Relaxed structures: Fd-3m C(100) on C2/c SrSiO3(11-1)

12 cells of C(100) on 1 of SrSiO3(11-1), with [010] along [1-10]; the film is strained by +2.5% and −0.3% in the plane and −0.1% along its normal. The learned potential PET-MAD placed the film on the substrate, for up to three pairs of terminations. DFT then relaxed up to 6 Å on each side of the interface, with the rest of the substrate held and the rest of the film rigid, and the same atoms of each slab alone.

The strained slab of Fd-3m C(100) alone (C192H24), relaxed in r2SCAN+rVV10:
216
Lattice="7.1017 0 0 -0.0818 10.9422 0 0 0 28" pbc="T T F"
C 2.65 0.416 6.955
C 6.2 0.414 6.957
C 0.052 3.074 6.955
C 3.603 3.076 6.954
C 2.623 4.063 6.953
C 6.174 4.062 6.955
C 0.025 6.723 6.955
C 3.578 6.722 6.955
C 2.598 7.709 6.955
C 6.147 7.71 6.954
C -0.003 10.369 6.956
C 3.547 10.369 6.956
C 3.125 1.746 7.608
C 6.678 1.744 7.609
C 1.339 3.567 7.622
C 4.887 3.571 7.623
C 3.099 5.392 7.608
C 6.65 5.393 7.609
C 1.311 7.217 7.624
C 4.862 7.219 7.624
C 3.072 9.039 7.611
C 6.622 9.04 7.61
C 1.283 10.864 7.624
C 4.833 10.862 7.625
C 0.533 0.899 8.562
C 4.084 0.901 8.56
C 2.17 2.592 8.562
C 5.721 2.594 8.559
C 0.506 4.543 8.559
C 4.056 4.548 8.562
C 2.141 6.237 8.56
C 5.693 6.241 8.561
C 0.478 8.193 8.561
C 4.029 8.193 8.564
C 2.114 9.886 8.561
C 5.666 9.887 8.563
C 3.113 3.57 9.431
C 6.663 3.57 9.431
C 3.084 7.215 9.43
C 6.638 7.216 9.431
C 3.058 10.865 9.428
C 6.608 10.866 9.432
C 1.351 1.745 9.487
C 4.902 1.748 9.483
C 1.322 5.39 9.484
C 4.875 5.394 9.485
C 1.296 9.039 9.486
C 4.847 9.041 9.487
C 2.251 0.828 10.345
C 5.799 0.831 10.345
C 0.451 2.662 10.345
C 4.003 2.662 10.344
C 2.223 4.476 10.345
C 5.773 4.477 10.345
C 0.426 6.308 10.345
C 3.976 6.31 10.345
C 2.196 8.123 10.345
C 5.747 8.123 10.344
C 0.397 9.957 10.344
C 3.947 9.958 10.345
C 3.126 1.745 11.232
C 6.677 1.745 11.232
C 1.337 3.569 11.232
C 4.888 3.569 11.232
C 3.099 5.393 11.232
C 6.65 5.393 11.232
C 1.31 7.216 11.232
C 4.861 7.216 11.232
C 3.072 9.04 11.232
C 6.623 9.04 11.232
C 1.283 10.864 11.232
C 4.834 10.864 11.232
C 0.47 0.834 12.121
C 4.021 0.834 12.121
C 2.232 2.657 12.121
C 5.783 2.657 12.121
C 0.443 4.481 12.121
C 3.994 4.481 12.121
C 2.205 6.305 12.121
C 5.756 6.305 12.121
C 0.416 8.128 12.121
C 3.966 8.128 12.121
C 2.178 9.952 12.121
C 5.728 9.952 12.121
C 1.351 1.745 13.009
C 4.902 1.745 13.009
C 3.113 3.569 13.009
C 6.664 3.569 13.009
C 1.324 5.393 13.009
C 4.875 5.393 13.009
C 3.086 7.216 13.009
C 6.636 7.216 13.009
C 1.297 9.04 13.009
C 4.847 9.04 13.009
C 3.058 10.864 13.009
C 6.609 10.864 13.009
C 2.246 0.834 13.898
C 5.796 0.834 13.898
C 0.456 2.657 13.898
C 4.007 2.657 13.898
C 2.218 4.481 13.898
C 5.769 4.481 13.898
C 0.429 6.305 13.898
C 3.98 6.305 13.898
C 2.191 8.128 13.898
C 5.742 8.128 13.898
C 0.402 9.952 13.898
C 3.953 9.952 13.898
C 3.126 1.745 14.787
C 6.677 1.745 14.787
C 1.337 3.569 14.787
C 4.888 3.569 14.787
C 3.099 5.393 14.787
C 6.65 5.393 14.787
C 1.31 7.216 14.787
C 4.861 7.216 14.787
C 3.072 9.04 14.787
C 6.623 9.04 14.787
C 1.283 10.864 14.787
C 4.834 10.864 14.787
C 0.47 0.834 15.675
C 4.021 0.834 15.675
C 2.232 2.657 15.675
C 5.783 2.657 15.675
C 0.443 4.481 15.675
C 3.994 4.481 15.675
C 2.205 6.305 15.675
C 5.756 6.305 15.675
C 0.416 8.128 15.675
C 3.966 8.128 15.675
C 2.178 9.952 15.675
C 5.728 9.952 15.675
C 1.351 1.745 16.559
C 4.902 1.745 16.559
C 3.113 3.568 16.559
C 6.664 3.568 16.559
C 1.324 5.392 16.559
C 4.875 5.392 16.559
C 3.086 7.216 16.559
C 6.637 7.216 16.559
C 1.297 9.04 16.559
C 4.848 9.04 16.559
C 3.059 10.863 16.559
C 6.609 10.863 16.559
C 2.247 0.833 17.445
C 5.797 0.833 17.445
C 0.457 2.657 17.445
C 4.008 2.657 17.445
C 2.219 4.481 17.445
C 5.77 4.481 17.445
C 0.43 6.304 17.445
C 3.981 6.304 17.445
C 2.192 8.128 17.445
C 5.743 8.128 17.445
C 0.403 9.952 17.445
C 3.954 9.952 17.445
C 3.13 1.744 18.327
C 6.681 1.744 18.327
C 1.341 3.568 18.327
C 4.892 3.568 18.327
C 3.103 5.391 18.327
C 6.653 5.391 18.327
C 1.314 7.215 18.327
C 4.864 7.215 18.327
C 3.075 9.039 18.327
C 6.626 9.039 18.327
C 1.286 10.862 18.327
C 4.837 10.862 18.327
C 0.475 0.829 19.225
C 4.025 0.829 19.225
C 2.236 2.652 19.225
C 5.787 2.652 19.225
C 0.447 4.476 19.225
C 3.998 4.476 19.225
C 2.209 6.3 19.225
C 5.76 6.3 19.225
C 0.42 8.123 19.225
C 3.971 8.123 19.225
C 2.182 9.947 19.225
C 5.733 9.947 19.225
C 3.036 0.025 20.059
C 6.587 0.025 20.059
C 1.247 1.849 20.059
C 4.798 1.849 20.059
C 3.009 3.673 20.059
C 6.559 3.673 20.059
C 1.22 5.497 20.059
C 4.77 5.497 20.059
C 2.981 7.32 20.059
C 6.532 7.32 20.059
C 1.192 9.144 20.059
C 4.743 9.144 20.059
H 2.288 0.692 20.328
H 5.839 0.692 20.328
H 0.499 2.516 20.328
H 4.05 2.516 20.328
H 2.261 4.339 20.328
H 5.811 4.339 20.328
H 0.471 6.163 20.328
H 4.022 6.163 20.328
H 2.233 7.987 20.328
H 5.784 7.987 20.328
H 0.444 9.81 20.328
H 3.995 9.81 20.328
H 1.575 1.577 21.061
H 5.126 1.577 21.061
H 3.337 3.401 21.061
H 6.888 3.401 21.061
H 1.548 5.225 21.061
H 5.099 5.225 21.061
H 3.309 7.048 21.061
H 6.86 7.048 21.061
H 1.52 8.872 21.061
H 5.071 8.872 21.061
H 3.282 10.696 21.061
H 6.833 10.696 21.061
